Relaxed structures: P42/mnm MnF2(110) on P42/mnm ZnF2(110)

1 cell of MnF2(110) on 1 of ZnF2(110), with [001] along [001]; the film is strained by −3.1% and −4.8% in the plane and +4.4% along its normal. The learned potential PET-MAD placed the film on the substrate, for up to three pairs of terminations. DFT then relaxed up to 6 Å on each side of the interface, with the rest of the substrate held and the rest of the film rigid, and the same atoms of each slab alone.

The interface (48 F, 12 Mn and 12 Zn atoms), relaxed in r2SCAN+rVV10:
72
Lattice="3.132 0 0 0 6.6227 0 0 0 53.76" pbc="T T F"
F 0.002 6.622 6.651
Zn 1.568 0.003 7.788
F 1.57 2.089 7.806
F 1.568 4.542 7.819
Zn 0.004 3.315 8.022
F 3.132 0.009 9.222
F 0.001 3.308 9.986
Zn 0.001 -0.001 11.219
F 1.568 1.308 11.267
Zn 1.567 3.31 11.3
F 1.568 5.313 11.263
F 0 3.311 12.566
F 0 0 13.265
Zn 1.566 0 14.571
F 1.566 2.005 14.571
Zn 0 3.311 14.571
F 1.566 4.617 14.571
F 0 0 15.877
F 0 3.311 16.576
Zn 0 0 17.882
F 1.566 1.306 17.882
Zn 1.566 3.311 17.882
F 1.566 5.317 17.882
F 0 3.311 19.188
F 0 0 19.888
Zn 1.566 0.002 21.194
F 1.567 2.009 21.183
Zn 0.001 3.313 21.185
F 1.567 4.618 21.182
F 0 0.001 22.502
F 3.131 3.315 23.182
Zn 3.131 0.004 24.509
F 1.565 1.31 24.497
Zn 1.565 3.316 24.486
F 1.565 5.321 24.502
F 3.131 3.315 25.793
F 3.131 0.007 26.513
Mn 1.565 0.008 27.924
F 1.565 2.006 27.916
Mn 3.131 3.319 27.897
F 1.565 4.632 27.915
F 3.131 0.006 29.344
F 3.13 3.323 29.999
Mn 1.564 3.321 31.415
Mn 3.13 0.01 31.459
F 1.564 1.319 31.454
F 1.564 5.324 31.453
F 3.13 3.322 32.814
F 3.13 0.011 33.584
Mn 1.564 0.011 34.983
F 1.564 2.023 34.983
Mn 3.13 3.322 34.983
F 1.564 4.62 34.983
F 3.13 0.011 36.383
F 3.13 3.322 37.153
Mn 3.13 0.011 38.552
F 1.564 1.309 38.552
Mn 1.564 3.322 38.552
F 1.564 5.335 38.552
F 3.13 3.322 39.951
F 3.13 0.011 40.721
Mn 1.564 0.011 42.121
F 1.564 2.023 42.121
Mn 3.13 3.322 42.121
F 1.564 4.62 42.121
F 3.13 0.011 43.52
F 3.13 3.322 44.29
Mn 3.13 0.011 45.689
F 1.564 1.309 45.689
Mn 1.564 3.322 45.689
F 1.564 5.335 45.689
F 3.13 3.322 47.089

The strained slab of P42/mnm MnF2(110) alone (24 F and 12 Mn atoms), relaxed in r2SCAN+rVV10:
36
Lattice="3.132 0 0 0 6.6227 0 0 0 34.56" pbc="T T F"
F 3.131 0.011 7.038
Mn 1.565 0.01 8.284
F 1.564 2.066 8.312
F 1.564 4.578 8.311
Mn 3.13 3.322 8.506
F 3.13 0.011 9.813
F 3.13 3.322 10.541
Mn 3.129 0.011 11.916
F 1.563 1.325 11.961
Mn 1.564 3.322 11.966
F 1.563 5.319 11.961
F 3.131 3.322 13.326
F 3.131 0.011 14.096
Mn 1.565 0.011 15.496
F 1.565 2.023 15.496
Mn 3.131 3.322 15.496
F 1.565 4.62 15.496
F 3.131 0.011 16.895
F 3.131 3.322 17.665
Mn 3.131 0.011 19.064
F 1.565 1.309 19.064
Mn 1.565 3.322 19.064
F 1.565 5.335 19.064
F 3.131 3.322 20.464
F 3.131 0.011 21.233
Mn 1.565 0.011 22.633
F 1.565 2.023 22.633
Mn 3.131 3.322 22.633
F 1.565 4.62 22.633
F 3.131 0.011 24.032
F 3.131 3.322 24.802
Mn 3.131 0.011 26.201
F 1.565 1.309 26.201
Mn 1.565 3.322 26.201
F 1.565 5.335 26.201
F 3.131 3.322 27.601
